Relaxed structures from a DFT study of interstitial O in amorphous In-Ga-Zn oxide (In:Ga:Zn = 4:1:1)

They can include metastable forms and reference structures, such as a clean host or a free molecule. Learned potentials proposed many of the starting structures, and made any amorphous part.

A periodic cell (Ga12In48O103Zn12), relaxed in r2SCAN:
175
Lattice="13.1555 0 0 0 13.1555 0 0 0 13.1555" pbc="T T T"
O 1.137 0.55 0.154
In 3.461 7.339 0.211
O 4.872 3.367 0.264
In 8.834 3.724 0.427
In 7.137 6.95 0.446
O 9.598 11.146 0.615
Ga 11.445 1.511 0.815
In 5.994 1.635 0.829
O 2.371 5.542 0.765
O 2.438 11.446 0.825
O 9.623 1.747 0.99
In 2.999 0.377 1.169
O 12.13 5.261 1.202
In 10.511 6.641 1.19
O 0.811 8.203 1.241
O 11.654 12.893 1.234
In 0.39 11.932 1.26
O 5.381 10.959 1.412
O 7.433 0.164 1.545
O 8.863 7.967 1.579
In 3.673 4.165 1.685
O 7.371 3.049 1.792
In 3.612 10.002 1.946
In 0.677 6.22 2.008
O 9.725 4.711 2.103
O 6.427 5.905 2.058
O 2.723 2.352 2.239
O 3.757 7.931 2.2
O 12.051 2.463 2.292
O 4.765 0.516 2.431
O 12.299 10.658 2.502
In 10.396 11.507 2.535
Ga 11.623 4.237 2.672
O 1.318 0.035 2.905
In 8.594 1.505 2.856
In 6.347 12.048 2.876
O 11.813 7.283 2.954
In 0.806 2.211 3.212
O 0.629 4.387 3.235
In 7.788 4.84 3.185
In 0.002 8.916 3.184
In 5.151 6.966 3.38
O 6.298 8.744 3.432
O 1.992 10.091 3.404
O 8.461 10.959 3.368
In 8.376 8.759 3.47
O 3.923 5.053 3.556
O 10.116 0.054 3.853
O 1.538 7.012 3.888
In 3.808 1.599 3.981
O 7.309 0.387 4.197
O 8.728 6.569 4.232
O 8.399 3.126 4.346
O 5.399 2.804 4.409
O 5.234 11.117 4.39
O 11.211 4.673 4.475
In 1.629 11.907 4.595
In 2.095 5.08 4.663
O 6.316 5.637 4.739
In 10.799 6.92 4.726
O 10.142 8.96 4.708
Zn 8.604 12.281 4.925
O 12.852 1.958 5.017
O 2.245 2.773 5.01
In 2.435 8.675 4.987
In 11.684 0.304 5.202
Ga 5.821 9.481 5.216
O 3.083 0.177 5.299
Ga 5.109 4.364 5.336
O 4.51 8.034 5.289
O 0.136 8.779 5.426
O 12.851 11.772 5.367
Zn 9.539 4.086 5.516
In 6.975 1.966 5.596
O 7.49 8.613 5.696
Ga 7.453 6.729 5.785
In 12.503 3.804 6.034
O 2.667 10.607 5.983
In 4.539 12.051 6.195
O 3.774 5.285 6.273
O 0.9 5.146 6.371
In 9.243 9.457 6.525
Ga 1.852 1.832 6.603
O 8.457 5.406 6.634
Zn 12.677 10.24 6.606
O 8.76 11.528 6.644
O 8.638 1.29 6.659
O 11.432 6.619 6.721
O 5.797 0.538 6.815
O 6.039 3.55 6.848
In 0.358 7.135 6.829
O 2.423 7.718 6.861
O 5.563 10.338 6.91
Ga 4.242 7.089 6.988
O 10.681 3.738 7.065
O 11.216 0.421 7.219
O 6.159 6.796 7.312
O 1.394 0.271 7.52
O 0.344 2.701 7.588
O 3.208 2.509 7.711
O 10.986 9.989 7.671
Zn 10.014 2.056 7.775
Ga 2.446 10.505 7.818
Zn 10.468 11.851 7.786
In 10.039 5.652 8.032
In 7.643 13.128 7.969
O 8.992 8.008 8.058
In 3.075 4.586 8.168
In 6.952 4.856 8.245
O 0.692 10.299 8.195
O 3.627 11.96 8.209
Zn 12.837 0.453 8.32
In 5.181 1.964 8.308
O 3.858 6.516 8.815
Zn 7.168 7.883 8.785
O 0.6 6.914 8.878
O 3.431 9.369 8.919
O 7.115 1.797 9.046
In 5.149 10.594 9.047
O 5.044 3.999 9.194
O 8.737 4.408 9.179
In 2.492 0.243 9.335
Ga 0.456 3.261 9.331
O 9.135 12.191 9.291
O 6.527 12.157 9.421
In 10.351 8.774 9.476
O 11.976 12.303 9.55
O 10.225 1.736 9.665
In 2.254 7.856 9.692
O 6.815 9.506 9.697
O 1.853 4.363 9.791
O 10.328 6.584 9.935
O 12.195 4.221 10.008
O 6.948 6.279 9.962
O 4.23 1.167 10.073
O 0.762 1.578 10.14
Ga 10.465 0.002 10.174
In 0.067 10.665 10.206
In 12.337 6.382 10.271
Ga 7.911 10.954 10.26
O 12.169 8.799 10.417
Zn 8.093 2.323 10.537
O 1.683 12 10.598
O 4.937 4.101 10.66
In 5.016 6.257 10.702
Zn 8.745 5.454 10.867
O 9.407 9.961 10.883
Zn 10.994 3.028 10.964
Zn 5.715 13.056 11.12
O 1.505 9.216 11.198
O 4.657 11.259 11.159
O 2.994 6.682 11.351
O 9.215 3.45 11.613
In 3.97 2.476 11.72
In 1.695 5.072 11.854
In 2.746 10.793 11.906
O 7.314 11.597 11.93
O 10.267 13.127 11.948
O 7.076 1.282 12.043
Ga 0.694 1.729 12.021
O 0.195 6.458 12.017
O 2.018 3.058 12.273
O 12.118 2.241 12.407
In 13 8.591 12.543
O 12.85 10.796 12.551
O 5.298 6.569 12.709
O 7.238 8.781 12.674
In 5.818 10.251 12.653
Zn 11.207 11.669 12.734
O 4.412 0.695 12.782
O 8.724 5.802 12.82
In 9.238 9.27 12.908
In 8.466 13.02 12.942
O 10.989 8.13 12.979
O 3.874 9.325 12.971

A periodic cell (Ga12In48O103Zn12), relaxed in HSE06:
175
Lattice="13.1555 0 0 0 13.1555 0 0 0 13.1555" pbc="T T T"
O 1.161 0.558 0.15
In 3.529 7.315 0.196
O 4.838 3.357 0.295
In 8.843 3.736 0.422
In 7.163 6.954 0.448
O 9.608 11.144 0.607
Ga 11.448 1.523 0.82
In 5.993 1.645 0.828
O 2.382 5.56 0.751
O 2.431 11.447 0.818
O 9.635 1.771 1.016
In 3.004 0.371 1.17
O 12.144 5.306 1.226
In 10.536 6.677 1.222
O 11.66 12.904 1.224
O 0.758 8.211 1.252
In 0.391 11.948 1.258
O 5.349 10.942 1.443
O 7.429 0.165 1.541
O 8.883 7.968 1.588
In 3.606 4.139 1.693
O 7.378 3.055 1.772
In 3.574 9.973 1.916
In 0.703 6.237 2.012
O 9.731 4.728 2.081
O 6.455 5.928 2.06
O 3.789 7.916 2.168
O 2.713 2.327 2.262
O 12.084 2.495 2.263
O 4.768 0.529 2.42
O 12.306 10.68 2.518
In 10.403 11.514 2.52
Ga 11.619 4.25 2.655
In 8.584 1.513 2.848
O 1.305 0.03 2.904
In 6.324 12.069 2.869
O 11.797 7.31 2.981
In 0.802 2.212 3.231
O 0.69 4.39 3.204
In 7.793 4.843 3.17
In 13.147 8.927 3.182
O 8.491 10.947 3.343
In 5.154 6.951 3.375
O 2.008 10.078 3.401
O 3.916 5.04 3.541
O 6.313 8.707 3.459
In 8.374 8.76 3.465
O 10.13 0.042 3.849
O 1.56 7.025 3.868
In 3.802 1.579 3.992
O 7.324 0.401 4.182
O 8.724 6.548 4.232
O 8.384 3.129 4.337
O 5.361 11.128 4.448
O 5.372 2.776 4.465
O 11.209 4.683 4.45
In 2.104 5.094 4.648
In 1.65 11.894 4.579
O 6.308 5.616 4.733
In 10.782 6.92 4.731
O 10.11 8.939 4.721
Zn 8.598 12.258 4.895
O 12.782 1.992 4.987
O 2.225 2.723 5.022
In 2.429 8.67 4.992
O 3.155 0.081 5.224
In 11.696 0.298 5.182
Ga 5.831 9.458 5.234
O 4.499 8.021 5.275
Ga 5.121 4.349 5.367
O 0.139 8.778 5.423
O 12.889 11.801 5.376
Zn 9.531 4.104 5.496
In 6.978 1.948 5.602
O 7.486 8.598 5.719
Ga 7.443 6.72 5.769
In 12.482 3.82 6.012
O 2.659 10.586 5.981
In 4.564 12.026 6.211
O 0.848 5.18 6.281
O 3.768 5.261 6.284
In 9.233 9.452 6.527
O 8.461 5.423 6.635
Zn 12.679 10.248 6.598
O 8.725 11.513 6.626
O 8.616 1.284 6.69
Ga 1.835 1.922 6.667
O 11.423 6.618 6.712
O 5.799 0.532 6.835
In 0.352 7.134 6.817
O 2.42 7.696 6.847
O 6.064 3.545 6.87
O 5.507 10.285 6.94
O 10.673 3.737 7.044
Ga 4.235 7.075 6.969
O 11.221 0.392 7.197
O 6.147 6.778 7.296
O 1.421 0.335 7.539
O 0.366 2.786 7.579
O 3.243 2.549 7.718
O 10.977 10.001 7.654
Zn 10.029 2.047 7.764
Ga 2.441 10.508 7.812
Zn 10.406 11.849 7.757
In 10.044 5.646 8.018
In 7.625 13.124 7.989
O 8.987 8.046 8.076
In 3.141 4.591 8.219
In 6.966 4.87 8.236
O 0.682 10.38 8.19
O 3.618 11.958 8.214
Zn 12.843 0.32 8.28
In 5.191 1.961 8.319
O 3.873 6.526 8.816
Zn 7.159 7.893 8.767
O 0.586 6.965 8.869
O 3.388 9.377 8.942
O 7.096 1.76 9.085
In 5.12 10.579 9.064
O 5.07 3.991 9.231
O 8.742 4.425 9.167
Ga 0.475 3.261 9.341
O 9.118 12.174 9.289
In 2.496 0.232 9.357
O 6.515 12.127 9.42
In 10.361 8.783 9.47
O 11.973 12.299 9.582
O 10.223 1.72 9.657
In 2.251 7.849 9.71
O 6.765 9.486 9.723
O 1.846 4.407 9.78
O 6.945 6.278 9.936
O 10.363 6.589 9.896
O 12.211 4.21 10.022
O 4.216 1.182 10.078
O 0.814 1.599 10.159
In 0.073 10.664 10.209
Ga 10.448 13.145 10.166
In 12.351 6.361 10.251
Ga 7.879 10.926 10.266
O 12.157 8.835 10.424
Zn 8.088 2.301 10.564
O 1.685 11.989 10.602
O 4.93 4.105 10.66
In 5.036 6.256 10.69
Zn 8.749 5.455 10.856
O 9.367 9.924 10.875
Zn 10.995 3.008 10.959
Zn 5.706 13.048 11.12
O 1.496 9.212 11.207
O 4.644 11.25 11.181
O 3.023 6.681 11.347
O 9.217 3.444 11.616
In 3.97 2.481 11.734
In 1.707 5.093 11.849
In 2.735 10.782 11.908
O 7.294 11.587 11.933
O 10.227 13.119 11.937
Ga 0.71 1.747 12.032
O 0.209 6.473 11.98
O 7.071 1.266 12.063
O 2.028 3.088 12.269
O 12.124 2.224 12.405
In 12.987 8.598 12.539
O 12.85 10.802 12.566
O 5.346 6.581 12.677
O 7.235 8.813 12.746
In 5.803 10.259 12.681
Zn 11.213 11.695 12.732
O 4.408 0.709 12.789
O 8.707 5.795 12.802
In 9.239 9.275 12.909
In 8.447 12.994 12.943
O 10.983 8.137 12.982
O 3.864 9.315 12.967

A periodic cell (Ga12In48O103Zn12, charge -1, net moment 1 μB), relaxed in r2SCAN:
175
Lattice="13.1555 0 0 0 13.1555 0 0 0 13.1555" pbc="T T T"
O 1.102 0.583 0.218
In 3.492 7.383 0.229
O 4.922 3.34 0.34
In 8.819 3.714 0.449
In 7.124 6.929 0.462
O 9.602 11.117 0.619
Ga 11.439 1.494 0.823
O 2.424 5.575 0.766
In 5.989 1.593 0.868
O 2.447 11.478 0.881
O 9.619 1.738 0.995
In 2.976 0.403 1.215
O 12.113 5.263 1.195
In 10.497 6.645 1.195
O 0.789 8.18 1.205
In 0.382 11.936 1.306
O 11.628 12.882 1.27
O 5.41 10.961 1.428
O 7.448 0.139 1.563
O 8.845 7.956 1.593
In 3.687 4.183 1.702
O 7.375 3.026 1.824
In 0.694 6.193 1.958
In 3.639 10.028 1.984
O 9.705 4.708 2.111
O 6.41 5.888 2.083
O 3.774 7.956 2.22
O 2.735 2.369 2.281
O 12.052 2.476 2.274
O 4.773 0.513 2.458
In 10.388 11.466 2.543
O 12.314 10.666 2.598
Ga 11.595 4.24 2.657
O 1.288 0.058 2.934
In 8.598 1.485 2.865
In 6.349 12.037 2.904
O 11.783 7.287 2.952
In 0.804 2.233 3.216
O 0.647 4.4 3.224
In 7.761 4.815 3.208
In 0.033 8.873 3.161
In 5.136 6.956 3.407
O 2.006 10.098 3.422
O 8.455 10.939 3.377
O 6.285 8.729 3.467
In 8.355 8.742 3.483
O 3.898 5.074 3.586
O 10.088 0.03 3.848
O 1.514 7.065 3.848
In 3.819 1.615 4.008
O 7.301 0.372 4.212
O 8.691 6.552 4.24
O 5.4 2.822 4.441
O 8.399 3.102 4.36
O 5.243 11.093 4.414
O 11.166 4.676 4.451
In 1.642 11.92 4.598
In 2.086 5.123 4.683
In 10.766 6.901 4.712
O 10.108 8.94 4.733
O 6.288 5.621 4.772
Zn 8.591 12.256 4.941
O 12.787 1.993 4.971
In 2.432 8.695 5.02
O 2.25 2.774 5.053
O 3.149 0.122 5.235
In 11.659 0.327 5.163
O 4.497 8.013 5.323
Ga 5.806 9.463 5.256
Ga 5.094 4.354 5.415
O 0.128 8.808 5.434
Zn 9.507 4.088 5.534
O 12.889 11.852 5.453
In 6.991 1.945 5.614
O 7.463 8.586 5.734
Ga 7.425 6.709 5.813
In 12.456 3.821 5.992
O 2.637 10.627 6.013
In 4.563 12.068 6.212
O 0.771 5.224 6.252
O 3.743 5.213 6.377
In 9.217 9.385 6.566
Zn 12.62 10.226 6.571
O 8.676 11.454 6.643
O 8.666 1.213 6.653
Ga 1.831 1.958 6.682
O 8.47 5.417 6.656
O 11.38 6.625 6.71
O 5.79 0.572 6.847
O 6.123 3.531 6.841
In 0.311 7.157 6.814
O 2.391 7.666 6.838
O 5.535 10.338 6.939
Ga 4.201 7.029 7.005
O 10.653 3.688 7.051
O 11.226 0.297 7.197
O 6.145 6.776 7.348
O 1.469 0.342 7.507
O 0.363 2.808 7.522
O 10.976 9.966 7.659
Zn 10.339 11.799 7.744
Zn 10.075 1.975 7.762
Ga 2.375 10.702 7.836
O 3.175 2.519 7.885
Zn 12.938 12.857 7.993
In 7.616 13.113 7.987
In 10.072 5.625 8.059
O 8.977 7.995 8.143
O 0.582 10.784 8.165
O 3.642 12.061 8.23
In 6.984 4.885 8.272
In 5.213 2.033 8.367
In 3.177 4.568 8.474
O 3.828 6.595 8.855
O 0.429 7.27 8.871
Zn 7.148 7.869 8.862
O 3.279 9.492 8.898
O 7.143 1.772 9.053
O 5.189 4.081 9.117
In 5.081 10.602 9.063
O 8.766 4.447 9.213
Ga 0.371 3.205 9.288
O 9.119 12.139 9.292
In 2.505 0.379 9.372
O 6.516 12.127 9.429
In 10.425 8.724 9.509
O 11.989 12.332 9.626
O 10.097 1.69 9.672
O 1.447 4.681 9.656
In 2.222 7.923 9.709
O 6.707 9.482 9.743
O 12.002 4.071 9.86
O 10.481 6.57 9.937
O 6.952 6.274 10.047
O 4.301 1.2 10.141
O 0.938 1.71 10.23
In 12.488 6.108 10.185
Ga 10.45 13.129 10.16
In 0.09 10.776 10.321
Ga 7.87 10.903 10.258
O 12.139 9.034 10.527
Zn 8.105 2.263 10.556
O 1.726 12.097 10.642
In 4.995 6.14 10.727
O 3.89 4.335 10.839
Zn 8.771 5.462 10.894
O 9.328 9.868 10.857
Zn 10.925 2.94 10.983
Zn 5.698 13.069 11.113
O 1.509 9.301 11.222
O 4.653 11.277 11.178
O 3.012 6.872 11.37
O 9.171 3.436 11.637
In 3.948 2.495 11.805
In 1.9 5.095 11.789
O 0.267 6.421 11.946
O 7.322 11.569 11.935
O 10.251 13.093 11.942
In 2.751 10.856 11.957
O 7.06 1.25 12.064
Ga 0.708 1.793 12.089
O 12.087 2.208 12.397
O 1.988 3.105 12.428
In 12.989 8.555 12.489
O 5.294 6.518 12.735
O 7.215 8.768 12.712
In 5.816 10.253 12.659
O 12.881 10.823 12.655
O 4.377 0.693 12.826
O 8.733 5.802 12.837
Zn 11.217 11.668 12.755
In 9.222 9.251 12.894
In 8.461 12.989 12.949
O 10.981 8.132 12.998
O 3.877 9.375 13.013

A periodic cell (Ga12In48O103Zn12, charge -1, net moment 1 μB), relaxed in HSE06:
175
Lattice="13.1555 0 0 0 13.1555 0 0 0 13.1555" pbc="T T T"
O 1.125 0.583 0.208
In 3.577 7.347 0.202
O 4.87 3.328 0.378
In 8.824 3.728 0.446
In 7.155 6.939 0.455
O 9.608 11.124 0.614
O 2.432 5.594 0.742
Ga 11.441 1.511 0.838
In 5.983 1.611 0.867
O 2.434 11.468 0.864
O 9.631 1.77 1.031
In 2.98 0.386 1.213
O 12.125 5.309 1.229
In 10.524 6.688 1.226
O 0.725 8.188 1.22
In 0.379 11.947 1.298
O 11.635 12.897 1.264
O 5.37 10.944 1.461
O 7.437 0.147 1.559
O 8.868 7.967 1.6
In 3.593 4.149 1.709
O 7.378 3.039 1.805
In 3.592 9.991 1.944
In 0.724 6.208 1.957
O 9.708 4.726 2.093
O 6.452 5.93 2.084
O 3.805 7.935 2.181
O 2.72 2.328 2.296
O 12.085 2.512 2.256
O 4.771 0.519 2.45
In 10.397 11.478 2.532
Ga 11.568 4.251 2.641
O 12.315 10.679 2.598
O 1.278 0.043 2.933
In 8.585 1.496 2.862
In 6.32 12.063 2.896
O 11.754 7.32 2.983
In 0.804 2.237 3.239
O 0.753 4.404 3.18
In 7.766 4.823 3.196
In 0.014 8.88 3.164
In 5.143 6.946 3.398
O 2.019 10.084 3.419
O 8.485 10.931 3.353
O 6.299 8.702 3.495
In 8.355 8.746 3.479
O 3.897 5.072 3.556
O 10.104 0.023 3.85
O 1.525 7.082 3.831
In 3.809 1.592 4.018
O 7.315 0.389 4.199
O 8.692 6.539 4.242
O 8.387 3.111 4.352
O 11.181 4.681 4.436
O 5.372 2.792 4.486
O 5.369 11.119 4.48
In 1.653 11.904 4.584
In 2.104 5.145 4.664
In 10.751 6.905 4.726
O 6.286 5.606 4.761
O 10.076 8.924 4.751
Zn 8.581 12.233 4.911
O 12.735 2.013 4.952
In 2.423 8.69 5.022
O 2.229 2.719 5.056
O 3.192 0.05 5.192
In 11.67 0.316 5.157
O 4.487 8.008 5.307
Ga 5.814 9.447 5.274
Ga 5.116 4.338 5.438
O 0.124 8.797 5.439
Zn 9.508 4.102 5.519
O 12.913 11.865 5.453
In 6.991 1.934 5.621
Ga 7.419 6.704 5.797
O 7.457 8.576 5.761
In 12.451 3.824 5.989
O 2.619 10.608 6.011
O 0.757 5.231 6.191
In 4.583 12.053 6.234
O 3.749 5.203 6.363
In 9.205 9.397 6.568
Zn 12.62 10.229 6.566
O 8.654 11.454 6.628
O 8.64 1.222 6.691
Ga 1.833 1.989 6.718
O 8.475 5.433 6.653
O 11.386 6.613 6.704
In 0.315 7.143 6.811
O 2.389 7.643 6.816
O 5.788 0.57 6.867
O 6.15 3.527 6.854
O 10.655 3.695 7.039
Ga 4.199 7.02 6.984
O 5.477 10.293 6.967
O 11.231 0.287 7.182
O 6.136 6.758 7.331
O 1.472 0.381 7.543
O 0.374 2.852 7.533
O 10.965 9.985 7.648
Zn 10.303 11.812 7.726
Zn 10.081 1.977 7.759
Ga 2.372 10.691 7.831
O 3.205 2.558 7.862
In 10.068 5.632 8.044
Zn 12.939 12.841 7.992
In 7.598 13.123 8.012
O 8.978 8.03 8.146
O 0.581 10.801 8.165
O 3.63 12.048 8.235
In 6.99 4.891 8.262
In 5.21 2.039 8.377
In 3.198 4.58 8.465
O 3.831 6.597 8.841
Zn 7.145 7.878 8.838
O 0.452 7.24 8.864
O 3.249 9.491 8.92
O 7.109 1.749 9.098
O 5.189 4.088 9.13
In 5.06 10.586 9.078
O 8.769 4.463 9.197
Ga 0.4 3.213 9.307
O 9.103 12.136 9.293
In 2.5 0.353 9.393
O 6.502 12.107 9.429
In 10.42 8.743 9.504
O 11.986 12.336 9.643
O 10.103 1.684 9.671
O 1.497 4.667 9.662
In 2.22 7.913 9.723
O 6.683 9.473 9.749
O 12.045 4.079 9.902
O 10.497 6.584 9.898
O 6.952 6.276 10.013
O 4.272 1.209 10.142
O 0.957 1.715 10.246
In 12.48 6.124 10.184
Ga 10.439 13.122 10.157
In 0.083 10.775 10.318
Ga 7.846 10.888 10.263
O 12.132 9.043 10.515
Zn 8.101 2.245 10.583
O 1.724 12.071 10.641
In 5.013 6.135 10.696
O 3.953 4.322 10.843
Zn 8.761 5.46 10.884
O 9.303 9.852 10.857
Zn 10.929 2.935 10.98
Zn 5.68 13.067 11.108
O 1.493 9.29 11.227
O 4.643 11.265 11.196
O 3.041 6.858 11.357
O 9.174 3.433 11.643
In 3.938 2.496 11.818
In 1.901 5.112 11.777
O 0.28 6.439 11.92
In 2.741 10.832 11.949
O 7.303 11.562 11.94
O 10.209 13.098 11.936
O 7.053 1.241 12.084
Ga 0.713 1.806 12.101
O 12.091 2.199 12.405
O 1.989 3.13 12.418
In 12.977 8.567 12.489
O 5.356 6.525 12.685
In 5.803 10.265 12.689
O 12.868 10.832 12.652
O 4.374 0.704 12.831
O 8.725 5.798 12.823
O 7.216 8.804 12.774
Zn 11.215 11.702 12.753
In 9.225 9.265 12.898
O 10.972 8.138 12.987
O 3.871 9.356 13
In 8.436 12.969 12.951

A periodic cell (Ga12In48O103Zn12, charge -2), relaxed in r2SCAN:
175
Lattice="13.1555 0 0 0 13.1555 0 0 0 13.1555" pbc="T T T"
O 1.069 0.544 0.214
In 3.566 7.361 0.183
O 4.897 3.335 0.344
In 8.822 3.717 0.448
In 7.136 6.91 0.437
O 9.596 11.112 0.62
Ga 11.428 1.485 0.823
O 2.421 5.605 0.785
In 5.964 1.592 0.853
O 2.442 11.465 0.882
O 9.609 1.731 0.988
In 2.949 0.398 1.215
O 12.131 5.278 1.203
In 10.51 6.653 1.194
O 0.75 8.2 1.223
In 0.369 11.923 1.313
O 11.611 12.875 1.277
O 5.405 10.952 1.424
O 7.43 0.139 1.554
O 8.849 7.955 1.59
In 3.65 4.175 1.696
O 7.37 3.027 1.808
In 0.71 6.212 1.979
In 3.632 10.007 1.964
O 9.714 4.706 2.104
O 6.43 5.903 2.079
O 3.791 7.939 2.182
O 2.722 2.356 2.292
O 12.055 2.484 2.254
O 4.76 0.501 2.445
In 10.378 11.46 2.543
O 12.306 10.671 2.621
Ga 11.603 4.247 2.654
O 1.278 0.051 2.935
In 8.585 1.481 2.852
In 6.335 12.033 2.896
O 11.78 7.287 2.968
In 0.797 2.236 3.217
O 0.657 4.401 3.237
In 7.763 4.812 3.203
In 0.025 8.877 3.177
In 5.134 6.947 3.401
O 2.018 10.091 3.425
O 8.449 10.934 3.373
O 6.277 8.727 3.464
In 8.348 8.734 3.479
O 3.891 5.08 3.566
O 10.084 0.026 3.846
O 1.528 7.068 3.858
In 3.82 1.609 4.005
O 7.296 0.361 4.197
O 8.691 6.554 4.23
O 8.41 3.093 4.34
O 5.399 2.821 4.395
O 11.16 4.676 4.446
O 5.255 11.094 4.425
In 1.654 11.914 4.595
In 2.109 5.121 4.708
In 10.759 6.896 4.72
O 10.106 8.939 4.733
O 6.293 5.618 4.761
O 12.76 1.996 4.949
Zn 8.588 12.254 4.938
In 2.443 8.693 5.03
O 2.251 2.765 5.068
O 3.167 0.103 5.219
In 11.657 0.317 5.16
O 4.503 8.002 5.322
Ga 5.804 9.456 5.259
Ga 5.12 4.331 5.42
O 0.137 8.813 5.441
Zn 9.499 4.084 5.527
O 12.902 11.855 5.451
In 6.994 1.929 5.594
O 7.467 8.586 5.721
Ga 7.421 6.709 5.81
In 12.451 3.814 5.981
O 2.639 10.625 6.02
O 0.747 5.227 6.234
In 4.581 12.079 6.221
O 3.762 5.177 6.377
O 8.678 1.178 6.627
O 8.493 5.432 6.643
In 9.218 9.377 6.57
Zn 12.63 10.232 6.576
O 8.672 11.443 6.636
Ga 1.852 1.992 6.714
O 11.385 6.631 6.713
O 6.199 3.507 6.776
In 0.321 7.157 6.822
O 2.402 7.636 6.825
O 5.789 0.588 6.86
O 5.544 10.339 6.941
O 10.648 3.673 7.038
Ga 4.202 6.977 7.005
O 11.239 0.29 7.196
O 6.157 6.779 7.342
O 1.495 0.362 7.514
O 0.349 2.796 7.521
O 10.983 9.971 7.653
Zn 10.338 11.8 7.726
Zn 10.058 1.966 7.754
Ga 2.377 10.72 7.843
O 3.191 2.535 7.93
Zn 12.957 12.877 7.998
In 7.609 13.099 7.974
In 10.089 5.616 8.059
O 8.974 8.008 8.152
O 0.584 10.818 8.163
O 3.654 12.066 8.232
In 6.999 4.885 8.253
In 5.274 2.138 8.386
In 3.241 4.538 8.646
O 3.836 6.589 8.859
O 0.422 7.361 8.872
Zn 7.149 7.855 8.898
O 3.273 9.504 8.897
O 7.187 1.748 9.043
In 5.083 10.597 9.064
O 5.305 4.15 9.166
O 8.789 4.45 9.203
Ga 0.36 3.212 9.285
O 9.129 12.125 9.28
In 2.547 0.408 9.37
O 6.523 12.122 9.43
In 10.444 8.72 9.506
O 1.358 4.744 9.621
O 12.018 12.375 9.644
O 10.093 1.682 9.663
In 2.253 7.921 9.727
O 6.703 9.484 9.749
O 11.97 4.054 9.839
O 10.531 6.579 9.915
O 4.331 1.242 10.144
In 12.543 6.081 10.134
O 6.989 6.289 10.084
O 0.983 1.75 10.249
Ga 10.45 13.124 10.152
In 0.106 10.803 10.324
Ga 7.874 10.897 10.252
Zn 8.092 2.253 10.566
O 12.12 9.101 10.551
O 1.75 12.119 10.632
In 5.011 5.941 10.711
O 3.636 4.349 10.945
Zn 8.757 5.472 10.88
O 9.319 9.848 10.851
Zn 10.9 2.94 10.97
Zn 5.682 13.096 11.086
O 1.508 9.325 11.222
O 4.657 11.3 11.177
O 3.031 6.892 11.368
O 9.149 3.427 11.636
In 3.855 2.517 11.823
In 1.863 5.101 11.839
O 0.242 6.44 11.934
O 7.338 11.551 11.935
O 10.235 13.074 11.933
In 2.757 10.867 11.956
O 7.043 1.234 12.062
Ga 0.68 1.787 12.108
O 12.049 2.18 12.381
In 12.988 8.562 12.483
O 1.895 3.097 12.556
In 5.819 10.26 12.648
O 5.329 6.428 12.705
O 7.205 8.764 12.725
O 12.88 10.832 12.668
O 4.329 0.708 12.819
O 8.765 5.802 12.831
Zn 11.21 11.662 12.752
In 9.214 9.249 12.889
In 8.451 12.984 12.948
O 10.98 8.146 13.003
O 3.891 9.375 12.995
